Relaxed surfaces of W2SSe3 (Pnma)

Miller indices refer to the conventional cell with roughly a = 11.3 Å, b = 3.3 Å, c = 13.5 Å. A slab's termination, or an adsorbate's site, needn't be the most stable one. Unless it was free, the lattice is the bulk crystal's, which may come from another functional.

A (001) slab (4 S, 12 Se and 8 W atoms), relaxed in r2SCAN:
24
Lattice="3.2811 0 0 0 11.35 0 0 0 25.0558" pbc="T T F"
Se 0.82 2.403 7.37
Se 2.461 10.862 7.437
Se 2.461 5.289 7.457
S 0.82 8.081 7.656
W 0.82 0.527 9.079
W 2.461 3.331 9.067
W 0.82 6.205 9.153
W 2.461 9.005 9.163
S 0.82 2.405 10.576
Se 2.461 5.189 10.793
Se 2.461 10.961 10.775
Se 0.82 8.08 10.864
Se 2.461 3.27 14.192
Se 0.82 0.389 14.281
Se 0.82 6.16 14.263
S 2.461 8.945 14.48
W 0.82 2.345 15.893
W 2.461 5.145 15.903
W 0.82 8.019 15.988
W 2.461 10.822 15.977
S 2.461 3.269 17.399
Se 0.82 0.487 17.618
Se 0.82 6.061 17.599
Se 2.461 8.947 17.686
